Relaxed structures: In0.8125Ga0.1875As0.5P0.5/In0.4375Al0.1875Ga0.375As on InP(001)

Each layer is strained to the substrate's lattice, and an alloy is one quasirandom cell.

A superlattice of the two layers (Al5As36Ga11In32P12), relaxed in r2SCAN:
96
Lattice="8.3226 0 0 0 8.3226 0 0 0 35.1428" pbc="T T T"
In 0.007 0.041 0.746
In 4.194 4.132 0.733
Ga 8.29 4.126 0.72
In 4.151 0.034 0.768
P 6.353 4.146 2.1
As 1.976 4.157 2.143
P 6.26 0.008 2.206
P 2.058 8.318 2.238
In 6.29 2.11 3.622
In 6.314 6.206 3.622
In 2.037 2.062 3.691
In 2.006 6.251 3.731
As 4.185 2.075 5.141
As 4.202 6.26 5.16
As 8.3 2.164 5.27
P 8.275 6.157 5.258
Ga 8.289 4.206 6.638
In 4.246 0.025 6.745
In 4.187 4.154 6.68
In 8.258 8.282 6.689
As 1.967 4.184 8.054
As 6.35 4.085 8.158
As 2.063 8.305 8.179
P 6.284 0.095 8.278
In 1.994 2.123 9.646
Ga 6.334 2.073 9.612
In 6.271 6.26 9.643
In 2.04 6.201 9.698
As 4.272 2.078 10.98
P 8.205 2.165 11.097
P 4.173 6.249 11.065
P 8.295 6.153 11.171
In 8.294 0.009 12.514
In 4.233 4.19 12.512
Ga 8.236 4.153 12.458
In 4.179 8.295 12.562
As 1.959 4.159 13.838
P 6.361 4.184 13.913
P 2.049 8.302 13.975
P 6.265 8.29 14.028
In 2.036 2.072 15.395
In 6.289 2.11 15.381
In 1.988 6.226 15.459
In 6.333 6.2 15.484
As 4.164 2.098 16.87
As 4.153 6.227 16.932
As 8.32 2.159 17.004
P 0.007 6.148 17.077
In 4.162 0.031 18.444
Ga 0.005 4.167 18.415
In 4.15 4.133 18.475
In 8.32 8.306 18.464
As 1.955 4.07 19.911
As 6.361 4.076 19.888
As 2.084 0.094 20.026
As 6.237 0.083 20.02
Al 2.036 2.116 21.404
Al 6.28 2.118 21.369
In 2.042 6.208 21.423
In 6.277 6.2 21.419
As 4.178 2.199 22.687
As 8.299 2.084 22.813
As 4.162 6.141 22.917
As 8.318 6.249 23.025
Ga 4.18 4.107 24.246
In 4.184 0.067 24.254
Ga 8.302 0.056 24.276
Ga 8.307 4.114 24.262
As 2.086 4.051 25.569
As 6.242 4.143 25.65
As 1.977 0.107 25.676
As 6.347 0.007 25.757
Al 2.051 2.115 27.052
Ga 6.276 2.11 27.057
In 2.054 6.205 27.064
Ga 6.283 6.201 27.076
As 4.16 2.072 28.324
As 0.003 2.196 28.436
As 4.264 6.253 28.471
As 8.233 6.128 28.581
In 8.307 0.054 29.946
In 4.18 4.108 29.948
In 4.181 0.06 29.987
Ga 8.296 4.102 29.982
As 6.326 4.035 31.446
As 1.99 4.054 31.4
As 2.06 0.101 31.521
As 6.266 0.119 31.549
Al 2.049 2.116 32.919
In 2.039 6.201 32.905
In 6.277 6.212 32.906
Al 6.268 2.106 32.957
As 4.151 2.087 34.246
As 0.005 2.174 34.341
As 4.159 6.245 34.394
As 8.318 6.151 34.505
